Relaxed surfaces of LuCsZn2Te4 (P-3m1)

Miller indices refer to the conventional cell with roughly a = 4.3 Å, c = 15.9 Å. A slab's termination, or an adsorbate's site, needn't be the most stable one. Unless it was free, the lattice is the bulk crystal's, which may come from another functional.

A (0001) slab (2 Cs, 2 Lu, 8 Te and 4 Zn atoms), relaxed in r2SCAN+rVV10:
16
Lattice="4.3521 0 0 0 7.538 0 0 0 32.3971" pbc="T T F"
Cs 0 7.374 8.587
Te 0 2.54 10.901
Te 2.176 6.244 11.111
Zn 2.176 1.307 11.875
Zn 0 4.957 11.967
Te 2.176 1.28 14.513
Te 0 5.005 14.576
Lu 0 0.019 16.166
Lu 2.176 3.75 16.231
Te 2.176 6.302 17.821
Te 0 2.489 17.884
Zn 2.176 6.35 20.43
Zn 0 2.462 20.522
Te 0 5.063 21.286
Te 2.176 1.229 21.496
Cs 2.176 3.933 23.81

A (01-12) slab (4 Cs, 4 Lu, 16 Te and 8 Zn atoms), relaxed in r2SCAN+rVV10:
32
Lattice="4.3521 0 0 0 17.7022 0 0 0 27.9789" pbc="T T F"
Cs 2.176 8.952 8.311
Te 2.176 15.606 8.342
Te 0 11.89 8.818
Te 0 5.688 8.906
Zn 2.176 4.285 9.078
Te 2.176 1.75 9.244
Lu 0 17.295 9.242
Zn 2.176 13.197 9.539
Zn 0 6.059 11.591
Te 0 17.213 12.143
Te 2.176 7.425 12.164
Cs 0 10.514 12.226
Lu 2.176 1.561 12.329
Te 2.176 13.548 12.287
Te 0 3.617 12.649
Zn 0 14.736 13.158
Zn 2.176 7.781 14.821
Te 2.176 1.198 15.33
Lu 0 3.254 15.65
Te 0 8.969 15.692
Te 2.176 5.304 15.836
Cs 2.176 12.003 15.753
Te 0 15.093 15.815
Zn 2.176 16.458 16.388
Zn 0 9.32 18.44
Te 0 3.065 18.735
Lu 2.176 5.222 18.737
Zn 0 0.53 18.901
Te 2.176 16.829 19.073
Te 2.176 10.627 19.161
Te 0 6.911 19.636
Cs 0 13.565 19.668

A (11-20) slab (5 Cs, 5 Lu, 20 Te and 10 Zn atoms), relaxed in r2SCAN+rVV10:
40
Lattice="7.538 0 0 0 16.0171 0 0 0 25.0841" pbc="T T F"
Cs 0 8.009 7.596
Te 2.406 1.518 7.978
Te 5.132 14.499 7.978
Te 4.993 5.088 8.083
Te 2.545 10.93 8.083
Lu 0 0 8.642
Zn 2.828 3.922 8.805
Zn 4.71 12.096 8.805
Cs 3.769 8.009 10.147
Lu 3.769 0 10.253
Zn 6.153 4.453 10.312
Te 1.17 5.227 10.343
Te 6.368 10.79 10.343
Zn 1.385 11.564 10.312
Te 6.212 1.745 10.475
Te 1.326 14.272 10.475
Lu 0 0 12.542
Te 2.536 1.65 12.542
Zn 2.428 4.316 12.542
Te 4.936 5.25 12.542
Cs 0 8.009 12.542
Te 2.602 10.767 12.542
Zn 5.11 11.701 12.542
Te 5.002 14.367 12.542
Te 6.212 1.745 14.609
Te 1.326 14.272 14.609
Te 1.17 5.227 14.742
Te 6.368 10.79 14.742
Lu 3.769 0 14.831
Zn 6.153 4.453 14.772
Zn 1.385 11.564 14.772
Cs 3.769 8.009 14.938
Zn 2.828 3.922 16.279
Zn 4.71 12.096 16.279
Lu 0 0 16.442
Te 4.993 5.088 17.002
Te 2.545 10.93 17.002
Te 2.406 1.518 17.106
Te 5.132 14.499 17.106
Cs 0 8.009 17.488

A (11-21) slab (10 Cs, 10 Lu, 40 Te and 20 Zn atoms), relaxed in r2SCAN+rVV10:
80
Lattice="15.076 0 0 3.769 16.1642 0 0 0 27.1611" pbc="T T F"
Cs 14.571 11.835 6.935
Te 10.135 11.022 8.436
Te 2.65 10.869 8.496
Te 5.113 14.502 8.82
Te 12.7 14.546 8.845
Te 6.143 1.299 9.288
Te 13.705 1.306 9.273
Zn 4.793 12.005 9.342
Zn 12.145 12.08 9.546
Cs 3.911 7.483 9.61
Cs 11.266 7.603 9.667
Lu 7.511 15.878 9.743
Lu 15.063 15.965 9.822
Te 1.207 4.737 9.904
Te 8.721 4.732 9.925
Zn 6.539 3.534 10.51
Zn 14.092 3.549 10.487
Te 6.375 10.432 10.643
Te 13.905 10.472 10.613
Zn 8.908 11.195 10.705
Zn 16.479 11.186 10.752
Te 8.863 13.879 11.268
Te 16.387 13.877 11.252
Lu 3.76 15.628 11.322
Lu 11.273 15.673 11.347
Te 2.423 1.166 11.82
Te 9.942 1.189 11.898
Zn 2.332 3.878 12.079
Zn 9.88 3.906 12.093
Te 4.901 4.599 12.225
Te 12.45 4.62 12.194
Cs 7.531 7.325 12.343
Cs 15.094 7.343 12.292
Te 10.181 10.032 12.741
Te 2.66 10.035 12.773
Zn 5.154 11.014 12.924
Zn 12.66 11.01 12.923
Te 4.998 13.654 13.333
Te 12.545 13.654 13.3
Lu 7.524 15.292 13.566
Lu 15.09 15.279 13.595
Te 13.847 0.753 13.829
Te 6.3 0.752 13.861
Zn 6.185 3.397 14.238
Zn 13.691 3.393 14.238
Te 1.109 4.371 14.388
Te 8.664 4.375 14.421
Cs 11.314 7.082 14.818
Cs 3.751 7.064 14.869
Te 13.944 9.808 14.937
Te 6.395 9.787 14.968
Zn 8.965 10.501 15.069
Zn 16.513 10.529 15.082
Te 8.903 13.218 15.263
Te 16.422 13.24 15.341
Lu 3.778 14.942 15.839
Lu 11.341 14.898 15.814
Te 2.458 0.53 15.909
Te 9.982 0.528 15.894
Zn 2.366 3.22 16.409
Zn 9.937 3.212 16.456
Te 4.94 3.935 16.548
Te 12.47 3.975 16.518
Zn 4.753 10.858 16.674
Zn 12.306 10.873 16.651
Te 10.124 9.674 17.236
Te 2.562 9.67 17.257
Lu 7.551 14.606 17.339
Lu 15.103 14.692 17.419
Cs 7.579 6.803 17.494
Zn 6.7 2.326 17.615
Cs 14.934 6.923 17.551
Zn 14.052 2.402 17.82
Te 5.14 13.1 17.888
Te 12.702 13.107 17.873
Te 9.914 16.025 18.316
Te 17.501 16.068 18.341
Te 8.71 3.385 18.726
Te 1.119 3.538 18.665
Cs 4.274 2.571 20.226

A (01-16) slab (5 Cs, 5 Lu, 20 Te and 10 Zn atoms), relaxed in r2SCAN+rVV10 with the first 14 atoms held:
40
Lattice="4.3521 0 0 0 27.7118 0 0 0 26.3411" pbc="T T F"
Te 0 1.094 11.616
Te 0 22.663 11.594
Zn 2.176 24.215 11.577
Te 2.176 8.133 12.547
Zn 0 12.724 12.586
Te 2.176 14.275 12.569
Lu 0 6.151 13.171
Cs 2.176 20.007 13.171
Te 2.176 4.17 13.794
Te 2.176 25.739 13.772
Zn 0 27.291 13.755
Te 0 11.208 14.725
Te 0 17.351 14.747
Zn 2.176 15.799 14.764
Cs 2.176 11.906 7.533
Te 2.176 1.76 8.111
Te 2.176 8.279 8.161
Zn 0 7.089 8.907
Lu 0 27.557 9.004
Te 2.176 19.483 9.284
Te 2.176 25.557 9.307
Zn 0 20.748 9.879
Te 0 5.013 10.353
Te 0 11.264 10.37
Zn 2.176 9.699 10.489
Lu 2.176 2.948 10.786
Cs 0 16.755 10.882
Cs 0 23.26 15.459
Lu 2.176 9.355 15.555
Zn 2.176 2.604 15.852
Te 0 1.039 15.971
Te 0 7.29 15.988
Zn 0 19.267 16.462
Te 2.176 14.457 17.034
Te 2.176 20.532 17.058
Lu 0 12.457 17.337
Zn 0 5.213 17.434
Te 2.176 4.023 18.18
Te 2.176 10.543 18.23
Cs 2.176 0.396 18.808

A (01-13) slab (8 Cs, 8 Lu, 32 Te and 16 Zn atoms), relaxed in r2SCAN+rVV10 with the first 22 atoms held:
64
Lattice="8.7041 0 0 -2.176 19.606 0 0 0 28.6963" pbc="T T F"
Te 0 17.53 12.736
Te 4.352 17.53 12.736
Lu 0 0 12.809
Lu 4.352 0 12.809
Te 2.176 2.076 12.881
Te 6.528 2.076 12.881
Te 2.176 13.92 13.747
Te 6.528 13.92 13.747
Zn 0 15.388 14.248
Zn 4.352 15.388 14.248
Cs 0 10.89 14.348
Cs 4.352 10.89 14.348
Zn 0 6.392 14.448
Zn 4.352 6.392 14.448
Te 2.176 7.86 14.949
Te 6.528 7.86 14.949
Te 0 0.098 15.815
Te 4.352 0.098 15.815
Lu 2.176 2.174 15.888
Lu 6.528 2.174 15.888
Te 0 4.249 15.96
Te 4.352 4.249 15.96
Cs 0.007 6.338 8.003
Te 2.199 3.528 8.831
Te 6.519 3.53 8.83
Zn 0.006 2.182 9.174
Zn 4.36 2.154 9.161
Te 2.173 15.29 9.442
Te 6.532 15.281 9.432
Te 2.179 19.291 9.697
Te 6.526 19.305 9.701
Lu -0.006 17.142 9.89
Lu 4.359 17.135 9.889
Te 0.003 11.705 10.628
Te 4.354 11.743 10.624
Zn 2.173 13.128 11.119
Zn 6.534 13.125 11.12
Cs 2.232 8.812 11.193
Cs 6.479 8.814 11.193
Zn 2.192 4.311 11.42
Zn 6.52 4.311 11.42
Te 0.003 5.734 11.831
Te 4.356 5.722 11.857
Te -0.004 16.058 16.84
Te 4.349 16.046 16.865
Zn 2.16 17.469 17.276
Zn 6.536 17.469 17.276
Cs 2.12 12.967 17.503
Cs 6.577 12.966 17.503
Zn 2.179 8.652 17.578
Zn 6.522 8.655 17.576
Te -0.001 10.037 18.072
Te 4.349 10.074 18.068
Lu -0.007 4.645 18.807
Lu 4.358 4.637 18.806
Te 2.173 2.489 18.999
Te 6.53 2.475 18.996
Te 2.179 6.489 19.255
Te 6.524 6.499 19.264
Zn 2.168 0.02 19.535
Zn 4.347 19.598 19.522
Te 6.538 18.249 19.866
Te 2.153 18.252 19.865
Cs 4.345 15.442 20.693

A (01-12) slab (6 Cs, 6 Lu, 24 Te and 12 Zn atoms), relaxed in r2SCAN+rVV10 with the first 16 atoms held:
48
Lattice="4.3521 0 0 0 17.7022 0 0 0 34.7993" pbc="T T F"
Zn 2.176 7.614 15.01
Te 2.176 1.178 15.262
Te 0 15.149 15.63
Lu 0 3.21 15.695
Cs 2.176 12.061 15.695
Te 0 8.973 15.759
Te 2.176 5.241 16.127
Zn 2.176 16.508 16.379
Zn 0 9.219 18.421
Te 0 2.783 18.672
Te 2.176 16.754 19.04
Lu 2.176 4.815 19.105
Cs 0 13.666 19.105
Te 2.176 10.578 19.17
Te 0 6.846 19.537
Zn 0 0.411 19.789
Cs 2.176 8.968 8.266
Te 2.176 15.639 8.287
Te 0 11.89 8.765
Te 0 5.768 9.001
Zn 2.176 4.351 9.125
Te 2.176 1.811 9.192
Lu 0 17.353 9.152
Zn 2.176 13.213 9.461
Zn 0 6.078 11.696
Te 0 17.242 12.039
Cs 0 10.499 12.187
Te 2.176 13.534 12.199
Lu 2.176 1.584 12.296
Te 2.176 7.416 12.338
Te 0 3.629 12.683
Zn 0 14.765 13.01
Zn 2.176 10.962 21.79
Te 2.176 4.396 22.116
Te 0 0.608 22.462
Lu 0 6.441 22.504
Te 0 12.193 22.6
Cs 2.176 15.227 22.612
Te 2.176 8.485 22.76
Zn 2.176 1.946 23.103
Zn 0 12.514 25.338
Te 0 6.213 25.608
Lu 2.176 8.374 25.648
Zn 0 3.674 25.674
Te 2.176 2.257 25.798
Te 2.176 13.837 26.035
Te 0 10.088 26.513
Cs 0 16.759 26.534
